Relaxed surfaces of ZnSnO2 (Pnnm)

Miller indices refer to the conventional cell with roughly a = 5.2 Å, b = 16.9 Å, c = 9.7 Å. A slab's termination, or an adsorbate's site, needn't be the most stable one. Unless it was free, the lattice is the bulk crystal's, which may come from another functional.

A (031) slab (72 O, 36 Sn and 36 Zn atoms), relaxed in r2SCAN:
144
Lattice="5.1414 0 0 0 33.8494 0 0 0 28.1338" pbc="T T F"
Sn 4.095 10.942 7.027
Sn 1.525 14.47 7.031
Sn 3.617 27.867 7.027
Sn 1.046 31.395 7.031
O 0.952 10.793 7.491
O 3.524 14.616 7.49
O 1.619 27.718 7.491
O 4.188 31.54 7.49
O 3.585 8.995 7.673
O 1.016 16.414 7.686
O 4.127 25.92 7.673
O 1.555 33.339 7.686
Zn 1.689 9.116 7.876
Zn 4.26 16.291 7.886
Zn 0.882 26.041 7.876
Zn 3.453 33.216 7.886
Sn 1.043 0.984 9.091
Sn 4.095 7.506 9.087
O 3.582 11.729 9.059
Zn 1.547 11.768 9.072
Zn 4.117 13.643 9.074
O 1.011 13.68 9.063
Sn 1.528 17.909 9.091
Sn 3.617 24.431 9.087
Zn 1.024 28.693 9.072
O 4.13 28.654 9.059
O 1.56 30.605 9.063
Zn 3.596 30.567 9.074
O 4.184 0.507 9.179
O 0.958 7.979 9.177
O 3.529 17.432 9.179
O 1.612 24.904 9.177
O 0.935 10.748 10.603
O 3.5 14.669 10.597
O 1.636 27.672 10.603
O 4.212 31.593 10.597
O 3.623 8.917 10.731
O 4.089 25.842 10.731
Zn 1.546 8.933 10.763
O 1.018 16.503 10.756
Zn 4.126 16.486 10.779
Zn 1.025 25.858 10.763
O 1.553 33.428 10.756
Zn 3.586 33.411 10.779
Sn 4.096 11.016 11.082
Sn 1.528 14.39 11.087
Sn 3.616 27.941 11.082
Sn 1.043 31.315 11.087
Sn 3.613 2.61 12.027
Sn 1.047 5.87 12.042
Sn 4.099 19.535 12.027
Sn 1.524 22.794 12.042
Zn 1.021 0.511 12.453
O 4.124 0.501 12.456
O 1.635 2.338 12.487
O 4.204 6.129 12.489
O 1.519 7.959 12.501
Zn 3.609 7.953 12.492
Zn 1.549 17.436 12.453
O 3.588 17.426 12.456
O 0.935 19.263 12.487
O 3.508 23.054 12.489
O 1.051 24.884 12.501
Zn 4.103 24.878 12.492
Zn 1.014 3.25 14.063
O 4.122 3.273 14.061
O 1.551 5.196 14.073
Zn 3.585 5.219 14.071
O 4.2 8.856 14.08
Sn 1.039 9.383 14.079
Sn 4.102 16.01 14.055
O 0.942 16.538 14.054
Zn 1.557 20.175 14.063
O 3.59 20.198 14.061
O 1.019 22.12 14.073
Zn 4.128 22.144 14.071
O 3.513 25.781 14.08
Sn 1.531 26.308 14.079
Sn 3.61 32.935 14.055
O 1.629 33.462 14.054
Zn 1.038 0.516 15.642
O 4.09 0.51 15.633
O 1.633 2.34 15.645
O 4.206 6.131 15.646
Zn 1.533 17.44 15.642
O 3.622 17.435 15.633
O 0.938 19.264 15.645
O 3.506 23.056 15.646
O 1.554 7.968 15.678
Zn 3.592 7.958 15.681
O 1.017 24.893 15.678
Zn 4.12 24.883 15.681
Sn 3.618 2.599 16.092
Sn 1.042 5.859 16.107
Sn 4.094 19.524 16.092
Sn 1.529 22.783 16.107
Sn 3.614 11.003 17.047
Sn 4.098 27.928 17.047
Sn 1.045 14.377 17.052
Sn 1.526 31.302 17.052
Zn 1.015 8.907 17.355
O 4.124 8.89 17.378
O 1.519 16.477 17.403
Zn 3.596 16.46 17.371
Zn 1.555 25.832 17.355
O 3.588 25.815 17.378
O 1.052 33.401 17.403
Zn 4.116 33.385 17.371
O 1.641 10.725 17.537
O 4.207 14.646 17.531
O 0.93 27.65 17.537
O 3.505 31.571 17.531
O 3.529 0.49 18.957
Sn 1.524 0.963 19.047
Sn 3.613 7.485 19.043
O 1.613 7.962 18.954
O 4.183 17.414 18.957
Sn 1.046 17.887 19.047
Sn 4.099 24.409 19.043
O 0.958 24.886 18.954
O 4.13 11.713 19.071
Zn 1.025 11.751 19.06
Zn 3.595 13.625 19.062
O 1.559 13.664 19.075
O 3.582 28.638 19.071
Zn 1.546 28.676 19.06
Zn 4.117 30.55 19.062
O 1.012 30.589 19.075
Zn 0.882 9.103 20.248
Zn 1.689 26.027 20.248
Zn 3.452 16.277 20.258
Zn 4.26 33.202 20.258
O 4.126 8.98 20.448
O 3.587 25.904 20.448
O 1.556 16.398 20.461
O 1.015 33.323 20.461
O 1.617 10.778 20.644
O 4.19 14.601 20.643
O 0.953 27.703 20.644
O 3.523 31.525 20.643
Sn 3.617 10.923 21.103
Sn 1.046 14.451 21.107
Sn 4.095 27.848 21.103
Sn 1.525 31.376 21.107

A (021) slab (48 O, 24 Sn and 24 Zn atoms), relaxed in r2SCAN:
96
Lattice="5.1414 0 0 0 25.86 0 0 0 28.5026" pbc="T T F"
Sn 3.613 3.458 7.005
O 4.124 1.417 7.215
Zn 0.879 1.489 7.436
O 1.615 3.211 7.425
Sn 1.042 6.894 7.767
O 4.184 6.941 8.245
Sn 3.614 25.516 8.272
O 1.609 0.097 8.459
O 1.553 8.656 8.816
Zn 3.451 8.497 8.984
Zn 1.019 3.823 9.18
O 4.125 3.787 9.16
O 1.555 5.691 9.585
Zn 3.59 5.652 9.586
Zn 1.021 0.685 10.214
O 4.087 0.676 10.181
Sn 4.1 19.878 10.169
O 1.634 2.491 10.449
O 4.181 9.335 10.49
Sn 1.04 9.821 10.505
O 3.591 17.844 10.455
O 0.958 19.644 10.593
Zn 1.695 17.923 10.679
Sn 1.524 23.27 10.823
Sn 3.613 2.65 10.978
O 4.208 6.334 11.292
O 3.507 23.432 11.313
Sn 4.101 16.13 11.585
Sn 1.039 5.96 11.714
O 1.051 25.22 11.702
Zn 4.104 25.214 11.694
O 1.549 8.097 11.837
O 0.962 16.582 11.763
Zn 3.581 8.071 11.854
Zn 1.557 20.314 12.321
O 3.589 20.299 12.298
O 1.015 22.199 12.68
Zn 4.119 22.202 12.665
O 3.623 17.231 13.444
O 3.513 25.784 13.43
Sn 1.531 0.438 13.536
Zn 1.532 17.236 13.502
O 4.122 8.649 13.686
Zn 1.02 8.662 13.691
Sn 3.609 10.796 13.694
O 0.933 19.056 13.652
O 1.636 10.44 14.106
Sn 4.096 19.244 14.168
Sn 1.046 13.995 14.334
O 3.506 22.799 14.396
Sn 1.533 22.443 14.808
O 1.019 24.59 14.816
Zn 4.121 24.577 14.812
O 4.208 14.183 14.851
Sn 3.61 6.941 14.967
Zn 3.609 16.003 15.001
O 1.629 7.455 15.072
O 1.519 16.007 15.059
Zn 1.023 11.037 15.838
O 4.126 11.04 15.822
O 1.552 12.94 16.204
Zn 3.584 12.925 16.182
Zn 1.56 25.168 16.649
O 4.18 16.657 16.74
O 3.592 25.142 16.666
Sn 4.103 1.419 16.788
Zn 1.037 8.025 16.808
O 4.091 8.019 16.8
Sn 1.04 17.108 16.917
O 0.934 1.045 17.211
O 1.635 9.807 17.19
Sn 1.528 4.729 17.524
Sn 3.618 9.969 17.68
Zn 3.446 15.315 17.824
O 4.183 13.595 17.91
O 1.551 15.395 18.047
Sn 4.102 23.418 17.998
O 0.96 23.903 18.012
O 3.507 4.888 18.053
O 1.055 6.703 18.322
Zn 4.12 6.694 18.288
Sn 1.042 13.361 18.334
Zn 1.551 1.727 18.917
O 3.587 1.688 18.918
O 1.016 3.592 19.343
Zn 4.123 3.556 19.323
Zn 1.691 24.742 19.519
O 3.589 24.582 19.687
O 3.533 7.282 20.044
Sn 1.528 7.723 20.231
O 0.957 0.438 20.258
Sn 4.1 0.485 20.736
O 3.527 4.168 21.077
Zn 4.263 5.889 21.066
O 1.018 5.962 21.288
Sn 1.529 3.921 21.497

A (012) slab (72 O, 36 Sn and 36 Zn atoms), relaxed in r2SCAN:
144
Lattice="5.1414 0 0 0 35.2681 0 0 0 31.1782" pbc="T T F"
Sn 3.615 0.994 7.228
O 4.123 3.047 7.283
Zn 0.877 2.989 7.509
O 1.612 1.267 7.619
Sn 3.612 4.879 8.209
Sn 1.529 32.852 8.248
O 1.614 4.442 8.434
O 3.533 32.839 8.723
Zn 1.041 0.804 9.414
O 4.093 0.844 9.389
O 1.022 31.168 9.424
Sn 4.097 10.51 9.549
O 3.589 12.563 9.564
Zn 4.267 31.342 9.579
Zn 1.693 12.508 9.788
O 0.959 10.789 9.94
O 1.052 34.168 9.969
Zn 4.102 34.215 9.966
Zn 1.015 4 10.239
O 4.124 4.01 10.206
Sn 4.098 14.408 10.467
O 1.638 2.205 10.593
Sn 1.049 7.27 10.553
O 0.955 13.972 10.694
Sn 3.618 2.08 11.129
O 4.209 7.146 11.059
Sn 1.532 30.15 11.207
O 3.53 30.639 11.151
O 1.556 5.379 11.574
Zn 3.595 5.389 11.566
Zn 1.548 10.37 11.743
O 3.622 10.388 11.708
O 3.506 33.697 11.722
Sn 3.613 20.158 11.823
O 4.121 22.21 11.919
Sn 1.526 34.095 12.101
O 1.607 20.422 12.216
Zn 0.874 22.149 12.15
O 1.523 8.465 12.322
Zn 3.612 8.473 12.307
O 1.019 31.975 12.394
Zn 4.129 32.003 12.411
Zn 1.555 13.557 12.503
O 3.587 13.561 12.472
Sn 1.521 16.829 12.792
O 0.934 11.771 12.905
Sn 3.61 24.016 12.895
O 1.615 23.568 13.12
O 3.504 16.703 13.291
O 4.205 5.004 13.357
Sn 4.092 11.645 13.431
Sn 1.039 4.488 13.521
O 1.013 14.944 13.827
Zn 4.116 14.951 13.82
Zn 1.022 19.931 13.997
O 4.089 19.95 13.972
O 4.203 8.064 14.088
Zn 1.546 31.58 14.293
O 3.585 31.599 14.287
Sn 1.045 8.436 14.449
Zn 4.099 18.025 14.539
Sn 4.092 29.462 14.492
Zn 3.587 6.316 14.625
O 1.045 18.021 14.555
O 1.551 6.305 14.652
Zn 1.022 23.082 14.917
O 4.129 23.088 14.858
O 0.933 29.84 14.857
O 1.64 21.276 15.223
Sn 1.051 26.335 15.431
Sn 4.103 33.417 15.41
O 3.505 14.573 15.611
O 0.934 32.894 15.567
Sn 3.622 21.132 15.747
Sn 1.532 14.05 15.769
O 4.211 26.191 15.955
O 3.503 17.627 16.321
O 1.559 24.378 16.32
Zn 3.592 24.385 16.261
O 4.122 5.893 16.526
Zn 1.016 5.882 16.553
Zn 1.529 29.441 16.639
O 3.616 29.446 16.623
Sn 3.616 3.762 16.729
Sn 1.521 18.005 16.686
O 1.014 15.868 16.891
Zn 4.117 15.886 16.885
O 1.632 4.135 17.091
O 1.518 27.516 17.206
Zn 3.593 27.536 17.181
Zn 1.545 32.515 17.358
O 3.584 32.522 17.351
Sn 1.521 0.554 17.747
Sn 3.61 7.711 17.657
O 1.635 7.194 17.821
O 0.933 30.764 17.887
O 4.186 23.898 18.058
O 3.505 0.427 18.274
Sn 1.039 23.451 18.283
Sn 4.091 30.638 18.386
O 1.016 33.906 18.706
Zn 4.126 33.909 18.676
Zn 1.558 15.464 18.767
O 3.59 15.492 18.784
Zn 1.042 3.726 18.871
O 4.094 3.733 18.856
Zn 3.445 25.318 19.028
O 4.177 27.045 18.963
Sn 4.097 13.372 19.077
O 1.55 25.256 19.259
Zn 4.118 1.828 19.435
Sn 1.042 27.309 19.356
O 1.051 1.811 19.47
O 0.935 13.77 19.456
Zn 1.024 6.81 19.612
O 4.127 6.82 19.604
Sn 1.047 10.119 20.049
O 0.959 16.828 20.027
Sn 4.103 17.317 19.971
O 1.638 5.052 20.119
O 3.526 33.495 20.484
Sn 3.62 4.929 20.625
O 4.209 9.993 20.585
Sn 1.527 33.059 20.711
Zn 3.586 8.198 20.94
O 1.554 8.189 20.972
O 3.53 1.41 21.238
Zn 1.532 13.251 21.212
O 3.623 13.298 21.21
Zn 4.264 34.959 21.39
Sn 1.526 1.689 21.629
Zn 1.697 16.125 21.6
O 1.018 34.903 21.614
O 1.522 11.355 21.789
Zn 3.611 11.394 21.764
O 3.592 16.299 21.754
O 0.962 14.627 22.455
O 4.185 7.756 22.745
Sn 4.1 14.615 22.931
Sn 1.041 7.319 22.97
O 4.182 10.931 23.559
Zn 3.448 9.21 23.669
O 1.552 9.151 23.896
Sn 1.044 11.204 23.951

A (012) slab (120 O, 60 Sn and 60 Zn atoms), relaxed in r2SCAN:
240
Lattice="5.1414 0 0 0 35.2681 0 0 0 40.5638" pbc="T T F"
Sn 3.612 1.085 7.155
O 4.12 3.137 7.234
O 1.609 1.354 7.548
Zn 0.874 3.077 7.46
Sn 3.61 4.958 8.182
Sn 1.525 32.924 8.15
O 1.612 4.518 8.403
O 3.528 32.909 8.626
Zn 1.039 0.869 9.337
O 4.089 0.909 9.314
O 1.017 31.234 9.317
Zn 4.263 31.407 9.475
Sn 4.097 10.565 9.586
O 3.589 12.619 9.624
Zn 1.694 12.561 9.848
O 1.048 34.23 9.878
Zn 4.098 34.277 9.877
O 0.96 10.839 9.98
Zn 1.013 4.052 10.202
O 4.122 4.064 10.167
O 1.635 2.254 10.535
Sn 1.049 7.315 10.555
Sn 4.098 14.452 10.55
O 0.955 14.013 10.772
O 3.526 30.695 11.043
Sn 3.616 2.124 11.069
O 4.208 7.186 11.059
Sn 1.528 30.204 11.093
Zn 3.594 5.423 11.548
O 1.555 5.413 11.556
O 3.502 33.748 11.63
O 3.622 10.417 11.744
Zn 1.547 10.399 11.777
Sn 3.618 20.087 11.94
O 4.126 22.141 11.973
Sn 1.522 34.144 12.011
Zn 0.88 22.081 12.197
O 1.523 8.489 12.338
Zn 3.611 8.496 12.324
O 1.613 20.36 12.334
O 1.015 32.023 12.291
Zn 4.124 32.05 12.313
O 3.587 13.581 12.543
Zn 1.556 13.576 12.576
Sn 1.521 16.844 12.916
Sn 3.617 23.977 12.892
O 0.933 11.787 12.955
O 1.619 23.538 13.113
O 4.205 5.016 13.333
O 3.504 16.716 13.418
Sn 1.039 4.496 13.49
Sn 4.092 11.654 13.481
O 1.013 14.945 13.919
Zn 4.117 14.954 13.908
O 4.203 8.063 14.099
Zn 1.025 19.926 14.133
O 4.092 19.943 14.098
Zn 1.544 31.62 14.185
O 3.582 31.637 14.188
Sn 4.088 29.497 14.382
Sn 1.045 8.434 14.465
O 1.552 6.3 14.643
Zn 3.588 6.31 14.62
O 1.049 18.017 14.699
Zn 4.101 18.024 14.686
O 0.932 29.874 14.739
Zn 1.018 23.109 14.918
O 4.129 23.112 14.886
O 1.64 21.319 15.303
Sn 1.056 26.38 15.286
Sn 4.099 33.454 15.318
O 0.932 32.929 15.465
O 3.505 14.538 15.69
Sn 1.53 14.02 15.848
Sn 3.622 21.186 15.83
O 4.212 26.253 15.788
O 1.563 24.472 16.267
Zn 3.6 24.482 16.252
Zn 1.018 5.852 16.536
O 4.124 5.863 16.516
O 3.51 17.586 16.459
Zn 1.546 29.476 16.512
O 3.619 29.468 16.513
Sn 3.62 3.729 16.702
Sn 1.527 17.957 16.827
O 1.019 15.824 17.001
Zn 4.124 15.831 16.977
O 1.634 4.1 17.062
O 1.525 27.54 17.073
Zn 3.598 27.532 17.077
Zn 1.551 32.539 17.246
O 3.586 32.556 17.258
Sn 1.519 0.563 17.621
Sn 3.613 7.672 17.666
O 1.637 7.151 17.819
O 0.937 30.786 17.772
O 4.213 24.052 18.032
O 3.506 0.443 18.121
Sn 1.045 23.529 18.189
Sn 4.091 30.665 18.271
O 1.015 33.931 18.606
Zn 4.122 33.95 18.612
Zn 1.026 3.681 18.833
O 4.093 3.676 18.833
O 4.206 27.094 18.841
Zn 1.554 15.353 18.887
O 3.588 15.361 18.866
Sn 4.093 13.227 19.039
Sn 1.051 27.462 19.2
Zn 3.591 25.33 19.329
O 1.048 1.744 19.394
Zn 4.116 1.74 19.397
O 0.937 13.597 19.401
O 1.557 25.325 19.351
Zn 1.019 6.747 19.6
O 4.125 6.763 19.608
Sn 1.05 10.039 19.964
Sn 4.098 17.165 20.024
O 1.634 4.987 20.099
O 0.933 16.644 20.176
O 3.504 33.528 20.388
O 4.205 9.917 20.465
Sn 1.527 33.007 20.539
Sn 3.62 4.865 20.6
O 1.555 8.141 20.956
Zn 3.59 8.156 20.964
O 3.508 1.306 21.163
Zn 1.545 13.164 21.167
O 3.619 13.16 21.17
Zn 1.021 24.841 21.234
O 4.128 24.847 21.212
Sn 3.622 22.71 21.364
Sn 1.522 1.677 21.524
O 1.522 11.228 21.731
Zn 3.597 11.223 21.731
O 1.635 23.078 21.723
O 1.017 34.811 21.698
Zn 4.124 34.818 21.676
Zn 1.551 16.222 21.951
O 3.586 16.241 21.958
Sn 1.521 19.507 22.293
O 0.936 14.461 22.443
Sn 3.616 26.642 22.375
O 1.642 26.12 22.532
O 4.208 7.753 22.745
O 3.508 19.386 22.792
Sn 1.042 7.231 22.898
Sn 4.09 14.341 22.943
O 1.015 17.616 23.306
Zn 4.122 17.633 23.317
O 4.205 10.804 23.502
Zn 1.027 22.64 23.487
O 4.095 22.632 23.49
Zn 1.554 34.341 23.587
O 3.589 34.348 23.563
Sn 4.097 32.215 23.737
Sn 1.05 11.174 23.862
O 1.553 9.04 24.048
Zn 3.588 9.052 24.027
O 1.048 20.704 24.051
Zn 4.117 20.696 24.051
O 0.939 32.586 24.105
Zn 1.029 25.69 24.312
O 4.133 25.7 24.297
Sn 4.101 0.884 24.715
Sn 1.052 28.986 24.734
O 1.641 23.919 24.776
O 0.935 0.365 24.873
O 3.502 17.243 25.099
Sn 1.528 16.718 25.246
Sn 3.626 23.792 25.278
O 4.211 28.853 25.26
Zn 3.589 27.063 25.646
O 1.558 27.06 25.678
O 3.503 20.298 25.824
Zn 1.018 8.594 25.944
O 4.123 8.604 25.921
Zn 1.531 32.148 25.878
O 3.619 32.154 25.865
Sn 3.616 6.47 26.098
Sn 1.518 20.675 26.181
O 1.011 18.535 26.376
Zn 4.115 18.552 26.379
Zn 3.596 30.246 26.43
O 1.632 6.84 26.465
O 1.521 30.229 26.466
O 3.584 35.227 26.645
Zn 1.547 35.218 26.656
Sn 1.521 3.25 27.083
Sn 3.61 10.408 27.074
O 0.933 33.456 27.146
O 1.635 9.888 27.231
O 4.19 26.633 27.451
O 3.504 3.117 27.609
Sn 4.092 33.328 27.648
Sn 1.046 26.195 27.672
O 1.016 1.323 28.021
Zn 4.127 1.327 27.988
Zn 1.041 6.408 28.24
O 4.094 6.415 28.225
O 4.184 29.812 28.23
Zn 1.554 18.122 28.251
O 3.586 18.149 28.273
Zn 3.451 28.091 28.366
Sn 4.093 16.027 28.553
O 1.556 28.031 28.591
Sn 1.047 30.085 28.624
O 1.051 4.487 28.82
Zn 4.118 4.504 28.787
O 0.931 16.424 28.934
Zn 1.023 9.481 29.016
O 4.126 9.491 29.008
O 1.637 7.718 29.505
Sn 1.045 12.78 29.495
O 0.955 19.477 29.521
Sn 4.099 19.968 29.47
O 3.526 0.891 29.792
Sn 1.528 0.452 30.014
Sn 3.62 7.589 30.009
O 4.206 12.65 30.029
O 1.552 10.84 30.396
Zn 3.584 10.852 30.362
O 3.531 4.064 30.584
Zn 4.265 2.343 30.715
Zn 1.527 15.895 30.687
O 3.619 15.942 30.685
O 1.018 2.285 30.94
Sn 1.526 4.338 30.978
Zn 1.692 18.765 31.088
O 1.518 13.994 31.25
Zn 3.61 14.035 31.227
O 3.588 18.938 31.247
O 0.957 17.263 31.938
O 4.183 10.386 32.161
Sn 1.039 9.946 32.382
Sn 4.096 17.248 32.414
O 4.179 13.55 33.016
Zn 3.445 11.827 33.104
O 1.55 11.767 33.33
Sn 1.041 13.818 33.409

A (110) slab (72 O, 36 Sn and 36 Zn atoms), relaxed in r2SCAN with the first 64 atoms held:
144
Lattice="9.7677 0 0 0 17.7071 0 0 0 29.2609" pbc="T T F"
Zn 0 1.266 11.483
O 4.884 10.12 11.459
O 0 4.913 11.947
O 3.279 4.963 12.049
O 6.489 4.963 12.049
Sn 4.884 3.456 12.126
Zn 1.592 13.826 12.06
Zn 8.175 13.826 12.06
Sn 4.884 14.251 12.215
Zn 1.592 3.881 12.281
Zn 8.175 3.881 12.281
O 3.279 12.744 12.292
O 6.489 12.744 12.292
O 0 12.794 12.394
O 4.884 7.587 12.882
Zn 0 16.441 12.858
Sn 2.855 6.825 13.144
Sn 6.913 6.825 13.144
O 1.579 15.399 13.179
O 8.189 15.399 13.179
Zn 4.884 9.524 13.446
O 0 0.657 13.465
Sn 2.029 1.145 14.107
Sn 7.739 1.145 14.107
Sn 0 11.703 14.128
O 1.605 3.302 14.232
O 8.163 3.302 14.232
O 4.884 3.4 14.175
Zn 3.292 12.141 14.235
Zn 6.476 12.141 14.235
O 3.305 10.212 14.292
O 6.463 10.212 14.292
Zn 3.292 4.073 15.026
Zn 6.476 4.073 15.026
O 3.305 6.002 14.969
O 6.463 6.002 14.969
O 1.605 12.912 15.029
O 8.163 12.912 15.029
Sn 0 4.512 15.133
O 4.884 12.814 15.086
Sn 2.029 15.069 15.154
Sn 7.739 15.069 15.154
Zn 4.884 6.69 15.815
O 0 15.557 15.796
O 1.579 0.815 16.082
O 8.189 0.815 16.082
Sn 2.855 9.389 16.117
Sn 6.913 9.389 16.117
O 4.884 8.627 16.379
Zn 0 17.48 16.403
O 0 3.42 16.867
Sn 4.884 1.963 17.046
O 3.279 3.47 16.969
O 6.489 3.47 16.969
Zn 1.592 12.333 16.98
Zn 8.175 12.333 16.98
Sn 4.884 12.758 17.135
Zn 1.592 2.388 17.201
Zn 8.175 2.388 17.201
O 3.279 11.251 17.211
O 6.489 11.251 17.211
O 0 11.301 17.314
O 4.884 6.095 17.802
Zn 0 14.948 17.778
Sn 4.884 15.336 6.663
O 0 14.084 7.515
O 3.357 14.353 7.504
O 6.411 14.353 7.504
Zn 1.597 15.075 7.564
Zn 8.171 15.075 7.564
Sn 3.282 7.539 8.161
Sn 6.485 7.539 8.161
O 4.884 8.9 8.23
Zn 0 0.201 8.327
O 1.562 16.823 8.295
O 8.205 16.823 8.295
O 0 2.019 8.792
O 4.884 5.996 8.823
Zn 4.884 10.668 8.882
Sn 1.997 2.651 9.221
Sn 7.77 2.651 9.221
Sn 0 13.018 9.326
Zn 3.373 13.49 9.293
Zn 6.395 13.49 9.293
O 3.295 11.581 9.386
O 6.473 11.581 9.386
O 1.689 4.689 9.533
O 8.079 4.689 9.533
Zn 3.307 5.584 10.139
Zn 6.46 5.584 10.139
Sn 0 5.874 10.109
O 1.614 14.322 10.059
O 8.153 14.322 10.059
O 3.159 7.578 10.212
O 6.609 7.578 10.212
O 4.884 14.276 10.184
Sn 2.057 16.507 10.295
Sn 7.711 16.507 10.295
Zn 4.884 8.151 10.889
O 0 17.007 10.858
O 1.644 2.233 11.239
O 8.124 2.233 11.239
Sn 2.819 10.835 11.262
Sn 6.949 10.835 11.262
Sn 2.819 5.379 17.999
Sn 6.949 5.379 17.999
O 1.644 13.981 18.022
O 8.124 13.981 18.022
Zn 4.884 8.064 18.372
O 0 16.914 18.403
O 3.159 8.636 19.049
O 6.609 8.636 19.049
Sn 2.057 17.414 18.966
Sn 7.711 17.414 18.966
O 4.884 1.938 19.077
Zn 3.307 10.631 19.122
Zn 6.46 10.631 19.122
O 1.614 1.892 19.202
O 8.153 1.892 19.202
Sn 0 10.34 19.152
O 1.689 11.525 19.728
O 8.079 11.525 19.728
Sn 0 3.197 19.935
O 3.295 4.633 19.875
O 6.473 4.633 19.875
Zn 3.373 2.725 19.968
Zn 6.395 2.725 19.968
Sn 1.997 13.564 20.04
Sn 7.77 13.564 20.04
Zn 4.884 5.546 20.378
O 4.884 10.218 20.438
O 0 14.196 20.469
Zn 0 16.013 20.934
O 4.884 7.314 21.031
O 1.562 17.099 20.966
O 8.205 17.099 20.966
Sn 3.282 8.676 21.1
Sn 6.485 8.676 21.1
Zn 1.597 1.139 21.697
Zn 8.171 1.139 21.697
O 0 2.13 21.746
O 3.357 1.861 21.757
O 6.411 1.861 21.757
Sn 4.884 0.878 22.598

A (001) slab (48 O, 24 Sn and 24 Zn atoms), relaxed in r2SCAN:
96
Lattice="5.1414 0 0 0 16.9443 0 0 0 32.989" pbc="T T F"
Sn 3.616 1.779 7.034
Sn 1.526 15.166 7.034
O 1.612 1.927 7.487
O 3.529 15.017 7.487
O 4.124 3.73 7.674
O 1.017 13.214 7.674
Zn 0.879 3.608 7.875
Zn 4.263 13.337 7.875
Zn 1.043 0.968 9.075
O 4.092 1.014 9.062
Sn 3.613 5.222 9.084
Sn 1.528 11.722 9.084
O 1.05 15.93 9.062
Zn 4.099 15.976 9.075
O 1.615 4.739 9.173
O 3.527 12.205 9.173
O 1.639 1.978 10.603
O 3.503 14.966 10.603
O 4.126 3.817 10.748
O 1.016 13.127 10.748
Zn 1.016 3.8 10.776
Zn 4.125 13.144 10.776
Sn 3.618 1.703 11.082
Sn 1.523 15.241 11.082
Sn 1.052 6.841 12.04
Sn 4.09 10.103 12.04
Zn 3.597 4.747 12.446
Zn 1.545 12.198 12.446
O 1.559 4.733 12.453
O 4.208 6.578 12.488
O 0.933 10.366 12.488
O 3.583 12.211 12.453
Sn 1.042 3.306 14.049
O 4.21 3.851 14.044
O 0.932 13.093 14.044
Sn 4.099 13.638 14.049
O 1.523 7.468 14.077
Zn 3.596 7.46 14.076
Zn 1.545 9.484 14.076
O 3.619 9.476 14.077
Zn 3.59 4.728 15.642
Zn 1.551 12.216 15.642
O 1.555 4.712 15.659
O 4.204 6.558 15.655
O 0.937 10.386 15.655
O 3.586 12.232 15.659
Sn 1.05 6.811 16.1
Sn 4.091 10.134 16.1
Sn 3.621 1.662 16.889
Sn 1.52 15.283 16.889
O 1.634 1.914 17.334
Zn 1.019 3.744 17.347
O 4.126 3.76 17.33
O 1.016 13.185 17.33
Zn 4.122 13.2 17.347
O 3.508 15.03 17.334
Zn 1.025 1.012 18.913
O 4.094 1.004 18.912
O 1.639 4.621 18.945
Sn 3.613 5.166 18.94
Sn 1.528 11.778 18.94
O 3.503 12.323 18.945
O 1.048 15.94 18.912
Zn 4.116 15.932 18.913
O 1.637 1.894 20.501
Zn 1.026 3.725 20.543
O 4.13 3.739 20.536
O 1.012 13.206 20.536
Zn 4.115 13.219 20.543
O 3.504 15.05 20.501
Sn 3.622 1.631 20.949
Sn 1.519 15.313 20.949
Sn 1.048 6.769 21.907
Sn 4.094 10.176 21.907
O 1.555 4.655 22.241
Zn 3.587 4.672 22.213
Zn 1.554 12.272 22.213
O 3.586 12.289 22.241
O 4.209 6.494 22.386
O 0.932 10.45 22.386
O 4.185 3.733 23.816
O 0.956 13.212 23.816
Sn 1.042 3.25 23.905
O 1.521 7.458 23.927
Zn 3.613 7.504 23.914
Zn 1.528 9.44 23.914
O 3.62 9.486 23.927
Sn 4.099 13.694 23.905
Zn 3.449 4.864 25.114
Zn 1.692 12.08 25.114
O 1.553 4.742 25.315
O 3.588 12.202 25.315
O 4.183 6.545 25.502
O 0.959 10.399 25.502
Sn 1.045 6.694 25.955
Sn 4.096 10.251 25.955
